Relaxed structures from a DFT study of the reaction SiH2Cl2(g) → SiHCl2* + H* (dissociative adsorption) at the two atoms of one dimer (bare Si and bare Si) on clean Si(001)-2×1, with one C atom just under the site

They can include metastable forms and reference structures, such as a clean host or a free molecule. Learned potentials proposed many of the starting structures, and made any amorphous part.

A slab (CCl2H34Si112), relaxed in r2SCAN+rVV10 with the first 64 atoms held:
149
Lattice="15.3748 0 0 0 15.3748 0 0 0 25" pbc="T T F"
H 1.922 0.789 6
H 5.766 0.789 6
H 9.609 0.789 6
H 13.453 0.789 6
H 1.922 3.055 6
H 5.766 3.055 6
H 9.609 3.055 6
H 13.453 3.055 6
H 1.922 4.633 6
H 5.766 4.633 6
H 9.609 4.633 6
H 13.453 4.633 6
H 1.922 6.899 6
H 5.766 6.899 6
H 9.609 6.899 6
H 13.453 6.899 6
H 1.922 8.476 6
H 5.766 8.476 6
H 9.609 8.476 6
H 13.453 8.476 6
H 1.922 10.742 6
H 5.766 10.742 6
H 9.609 10.742 6
H 13.453 10.742 6
H 1.922 12.32 6
H 5.766 12.32 6
H 9.609 12.32 6
H 13.453 12.32 6
H 1.922 14.586 6
H 5.766 14.586 6
H 9.609 14.586 6
H 13.453 14.586 6
Si 1.922 1.922 6.968
Si 5.766 1.922 6.968
Si 9.609 1.922 6.968
Si 13.453 1.922 6.968
Si 1.922 5.766 6.968
Si 5.766 5.766 6.968
Si 9.609 5.766 6.968
Si 13.453 5.766 6.968
Si 1.922 9.609 6.968
Si 5.766 9.609 6.968
Si 9.609 9.609 6.968
Si 13.453 9.609 6.968
Si 1.922 13.453 6.968
Si 5.766 13.453 6.968
Si 9.609 13.453 6.968
Si 13.453 13.453 6.968
Si 0 1.922 8.327
Si 3.844 1.922 8.327
Si 7.687 1.922 8.327
Si 11.531 1.922 8.327
Si 0 5.766 8.327
Si 3.844 5.766 8.327
Si 7.687 5.766 8.327
Si 11.531 5.766 8.327
Si 0 9.609 8.327
Si 3.844 9.609 8.327
Si 7.687 9.609 8.327
Si 11.531 9.609 8.327
Si 0 13.453 8.327
Si 3.844 13.453 8.327
Si 7.687 13.453 8.327
Si 11.531 13.453 8.327
Si 11.534 0.001 9.694
Si 15.297 0.001 9.686
Si 7.672 3.833 9.661
Si 15.372 3.846 9.689
Si 3.929 3.855 9.686
Si 11.593 3.851 9.691
Si 3.889 7.673 9.697
Si 7.643 7.695 9.663
Si 11.562 7.681 9.686
Si 15.331 7.685 9.681
Si 3.887 11.536 9.674
Si 7.663 11.536 9.679
Si 11.572 11.53 9.699
Si 15.333 11.529 9.694
Si 3.846 15.371 9.681
Si 7.616 15.372 9.677
Si 1.978 3.845 10.942
Si 9.615 3.827 10.934
Si 1.915 7.672 10.943
Si 9.583 7.699 10.934
Si 1.934 11.526 10.936
Si 1.878 15.369 10.941
Si 9.558 15.37 10.949
Si 9.609 11.553 10.966
Si 13.49 3.847 11.141
Si 5.834 3.858 11.14
Si 5.799 7.66 11.146
Si 13.447 7.691 11.135
Si 5.777 11.553 11.114
Si 5.724 15.362 11.124
Si 13.411 0.008 11.157
Si 13.455 11.517 11.171
Si 9.586 5.763 12.243
Si 1.917 1.92 12.262
Si 9.567 1.92 12.261
Si 2.04 5.758 12.285
Si 1.913 9.602 12.257
Si 9.612 9.615 12.263
Si 1.906 13.445 12.268
Si 9.578 13.469 12.298
Si 5.739 1.914 12.502
Si 13.485 5.772 12.531
Si 5.725 9.624 12.479
Si 13.436 1.941 12.566
Si 6.12 5.756 12.58
Si 13.419 9.581 12.586
Si 5.754 13.455 12.552
Si 13.434 13.457 12.563
C 7.937 5.743 13.452
Si 11.417 5.756 13.73
Si 7.723 9.529 13.718
Si 0.108 1.833 13.808
Si 7.728 1.912 13.768
Si 3.74 2.021 13.786
Si 11.372 2.044 13.786
Si 3.947 5.659 13.797
Si 0.17 5.877 13.792
Si 0.108 9.481 13.804
Si 11.353 9.551 13.825
Si 3.732 9.715 13.768
Si 3.725 13.335 13.798
Si 11.403 13.369 13.82
Si 0.093 13.554 13.81
Si 7.765 13.595 13.836
Si 8.594 4.07 14.161
Si 8.615 7.376 14.231
Si 10.496 0.023 14.531
Si 1.038 3.855 14.532
Si 2.948 7.652 14.518
Si 0.984 11.519 14.529
Si 8.668 11.534 14.535
Si 2.856 15.37 14.533
Si 10.725 3.942 15.077
Si 10.783 7.59 15.052
Si 0.633 0.005 15.247
Si 3.281 3.853 15.235
Si 10.873 11.478 15.15
Si 8.277 0.094 15.252
Si 0.711 7.674 15.263
Si 3.213 11.513 15.253
H 7.571 7.193 15.973
H 6.083 5.253 16.142
Si 6.588 6.447 16.846
Cl 5.064 7.745 17.226
Cl 7.568 5.932 18.534

A slab (CCl2H34Si112), relaxed in r2SCAN+rVV10 with the first 64 atoms held:
149
Lattice="15.3748 0 0 0 15.3748 0 0 0 25" pbc="T T F"
H 1.922 0.789 6
H 5.766 0.789 6
H 9.609 0.789 6
H 13.453 0.789 6
H 1.922 3.055 6
H 5.766 3.055 6
H 9.609 3.055 6
H 13.453 3.055 6
H 1.922 4.633 6
H 5.766 4.633 6
H 9.609 4.633 6
H 13.453 4.633 6
H 1.922 6.899 6
H 5.766 6.899 6
H 9.609 6.899 6
H 13.453 6.899 6
H 1.922 8.476 6
H 5.766 8.476 6
H 9.609 8.476 6
H 13.453 8.476 6
H 1.922 10.742 6
H 5.766 10.742 6
H 9.609 10.742 6
H 13.453 10.742 6
H 1.922 12.32 6
H 5.766 12.32 6
H 9.609 12.32 6
H 13.453 12.32 6
H 1.922 14.586 6
H 5.766 14.586 6
H 9.609 14.586 6
H 13.453 14.586 6
Si 1.922 1.922 6.968
Si 5.766 1.922 6.968
Si 9.609 1.922 6.968
Si 13.453 1.922 6.968
Si 1.922 5.766 6.968
Si 5.766 5.766 6.968
Si 9.609 5.766 6.968
Si 13.453 5.766 6.968
Si 1.922 9.609 6.968
Si 5.766 9.609 6.968
Si 9.609 9.609 6.968
Si 13.453 9.609 6.968
Si 1.922 13.453 6.968
Si 5.766 13.453 6.968
Si 9.609 13.453 6.968
Si 13.453 13.453 6.968
Si 0 1.922 8.327
Si 3.844 1.922 8.327
Si 7.687 1.922 8.327
Si 11.531 1.922 8.327
Si 0 5.766 8.327
Si 3.844 5.766 8.327
Si 7.687 5.766 8.327
Si 11.531 5.766 8.327
Si 0 9.609 8.327
Si 3.844 9.609 8.327
Si 7.687 9.609 8.327
Si 11.531 9.609 8.327
Si 0 13.453 8.327
Si 3.844 13.453 8.327
Si 7.687 13.453 8.327
Si 11.531 13.453 8.327
Si 11.537 0.001 9.696
Si 15.297 0.001 9.687
Si 7.667 3.832 9.655
Si 15.373 3.847 9.69
Si 3.928 3.855 9.685
Si 11.597 3.851 9.687
Si 3.888 7.673 9.698
Si 7.646 7.694 9.667
Si 11.564 7.681 9.69
Si 15.33 7.685 9.685
Si 3.886 11.537 9.672
Si 7.661 11.537 9.677
Si 11.573 11.531 9.697
Si 15.332 11.529 9.695
Si 3.847 15.372 9.68
Si 7.619 15.373 9.678
Si 1.979 3.847 10.945
Si 9.614 3.821 10.914
Si 1.915 7.67 10.947
Si 9.586 7.693 10.942
Si 1.934 11.527 10.935
Si 1.879 15.37 10.94
Si 9.609 11.555 10.96
Si 9.561 15.37 10.952
Si 13.492 3.846 11.141
Si 5.832 3.861 11.138
Si 5.798 7.659 11.147
Si 13.446 7.689 11.142
Si 5.776 11.555 11.11
Si 5.727 15.365 11.122
Si 13.412 0.009 11.161
Si 13.453 11.517 11.175
Si 9.586 5.744 12.234
Si 1.919 1.92 12.263
Si 9.578 1.924 12.252
Si 2.043 5.758 12.292
Si 1.913 9.603 12.257
Si 9.612 9.621 12.263
Si 1.907 13.446 12.265
Si 9.579 13.467 12.299
Si 5.743 1.919 12.5
Si 13.477 5.766 12.538
Si 5.721 9.625 12.473
Si 5.754 13.458 12.547
Si 13.434 1.943 12.571
Si 6.12 5.755 12.584
Si 13.414 9.582 12.592
Si 13.434 13.456 12.568
C 7.939 5.739 13.445
Si 7.746 1.927 13.742
Si 11.405 5.723 13.735
Si 7.713 9.533 13.716
Si 0.112 1.832 13.812
Si 3.746 2.022 13.785
Si 11.369 2.066 13.791
Si 3.956 5.661 13.812
Si 0.166 5.869 13.794
Si 0.107 9.489 13.804
Si 11.346 9.563 13.836
Si 3.735 9.719 13.772
Si 3.727 13.338 13.792
Si 11.399 13.37 13.824
Si 0.098 13.556 13.812
Si 7.76 13.6 13.834
Si 8.644 7.393 14.14
Si 8.559 4.1 14.262
Si 10.501 0.037 14.52
Si 1.045 3.853 14.541
Si 2.947 7.654 14.513
Si 0.996 11.523 14.53
Si 8.658 11.538 14.542
Si 2.859 15.373 14.529
Si 10.759 7.579 15.026
Si 8.281 0.111 15.231
Si 3.291 3.85 15.24
Si 10.745 3.939 15.15
Si 0.717 7.676 15.247
Si 10.863 11.486 15.166
Si 0.639 0.005 15.255
Si 3.224 11.521 15.255
H 7.46 4.311 15.923
Cl 6.418 6.877 16.615
Si 7.352 5.147 17.184
H 8.68 5.456 17.73
Cl 6.224 4.097 18.49

A slab (CCl2H34Si112), relaxed in r2SCAN+rVV10 with the first 64 atoms held:
149
Lattice="15.3748 0 0 0 15.3748 0 0 0 25" pbc="T T F"
H 1.922 0.789 6
H 5.766 0.789 6
H 9.609 0.789 6
H 13.453 0.789 6
H 1.922 3.055 6
H 5.766 3.055 6
H 9.609 3.055 6
H 13.453 3.055 6
H 1.922 4.633 6
H 5.766 4.633 6
H 9.609 4.633 6
H 13.453 4.633 6
H 1.922 6.899 6
H 5.766 6.899 6
H 9.609 6.899 6
H 13.453 6.899 6
H 1.922 8.476 6
H 5.766 8.476 6
H 9.609 8.476 6
H 13.453 8.476 6
H 1.922 10.742 6
H 5.766 10.742 6
H 9.609 10.742 6
H 13.453 10.742 6
H 1.922 12.32 6
H 5.766 12.32 6
H 9.609 12.32 6
H 13.453 12.32 6
H 1.922 14.586 6
H 5.766 14.586 6
H 9.609 14.586 6
H 13.453 14.586 6
Si 1.922 1.922 6.968
Si 5.766 1.922 6.968
Si 9.609 1.922 6.968
Si 13.453 1.922 6.968
Si 1.922 5.766 6.968
Si 5.766 5.766 6.968
Si 9.609 5.766 6.968
Si 13.453 5.766 6.968
Si 1.922 9.609 6.968
Si 5.766 9.609 6.968
Si 9.609 9.609 6.968
Si 13.453 9.609 6.968
Si 1.922 13.453 6.968
Si 5.766 13.453 6.968
Si 9.609 13.453 6.968
Si 13.453 13.453 6.968
Si 0 1.922 8.327
Si 3.844 1.922 8.327
Si 7.687 1.922 8.327
Si 11.531 1.922 8.327
Si 0 5.766 8.327
Si 3.844 5.766 8.327
Si 7.687 5.766 8.327
Si 11.531 5.766 8.327
Si 0 9.609 8.327
Si 3.844 9.609 8.327
Si 7.687 9.609 8.327
Si 11.531 9.609 8.327
Si 0 13.453 8.327
Si 3.844 13.453 8.327
Si 7.687 13.453 8.327
Si 11.531 13.453 8.327
Si 11.534 0.002 9.695
Si 15.296 0.001 9.686
Si -0.001 3.848 9.692
Si 7.672 3.833 9.66
Si 3.928 3.855 9.686
Si 11.597 3.851 9.69
Si 3.889 7.673 9.698
Si 7.642 7.695 9.663
Si 11.564 7.681 9.687
Si 15.332 7.684 9.682
Si 3.886 11.536 9.673
Si 7.663 11.536 9.679
Si 11.573 11.53 9.698
Si 15.331 11.53 9.693
Si 3.845 15.371 9.68
Si 7.616 15.372 9.677
Si 9.618 3.826 10.928
Si 1.98 3.85 10.947
Si 1.916 7.672 10.946
Si 9.583 7.697 10.931
Si 1.932 11.531 10.933
Si 1.878 15.371 10.939
Si 9.558 15.37 10.949
Si 9.61 11.552 10.964
Si 13.492 3.848 11.143
Si 5.833 3.857 11.14
Si 5.798 7.658 11.148
Si 13.448 7.691 11.137
Si 5.776 11.552 11.113
Si 5.724 15.361 11.123
Si 13.411 0.009 11.158
Si 13.454 11.517 11.172
Si 9.588 5.758 12.237
Si 1.917 1.92 12.262
Si 9.569 1.922 12.261
Si 2.045 5.763 12.296
Si 1.911 9.607 12.251
Si 9.616 9.614 12.261
Si 1.905 13.448 12.267
Si 9.577 13.467 12.298
Si 5.738 1.913 12.502
Si 13.484 5.773 12.536
Si 5.722 9.622 12.479
Si 13.437 1.942 12.569
Si 6.119 5.753 12.583
Si 13.416 9.581 12.587
Si 5.752 13.454 12.551
Si 13.434 13.457 12.565
C 7.939 5.735 13.445
Si 11.413 5.757 13.732
Si 7.724 9.524 13.712
Si 0.111 1.832 13.81
Si 7.729 1.913 13.766
Si 3.739 2.018 13.785
Si 11.373 2.048 13.789
Si 3.958 5.657 13.819
Si 0.169 5.875 13.798
Si 0.108 9.486 13.799
Si 11.351 9.547 13.828
Si 3.728 9.715 13.764
Si 3.723 13.334 13.797
Si 11.401 13.368 13.821
Si 0.094 13.559 13.811
Si 7.762 13.591 13.834
Si 8.595 4.07 14.172
Si 8.61 7.365 14.23
Si 10.497 0.024 14.531
Si 1.043 3.854 14.536
Si 2.947 7.651 14.514
Si 0.984 11.523 14.527
Si 8.667 11.53 14.535
Si 2.852 15.368 14.533
Si 10.729 3.943 15.086
Si 10.779 7.588 15.065
Si 8.277 0.093 15.247
Si 3.284 3.844 15.242
Si 10.872 11.475 15.152
Si 0.63 0.006 15.258
Si 0.716 7.68 15.255
Si 3.213 11.513 15.252
H 7.508 7.029 15.83
Cl 5.421 8.506 17.083
Si 7.274 7.669 17.18
H 8.285 8.701 17.44
Cl 7.357 6.164 18.527
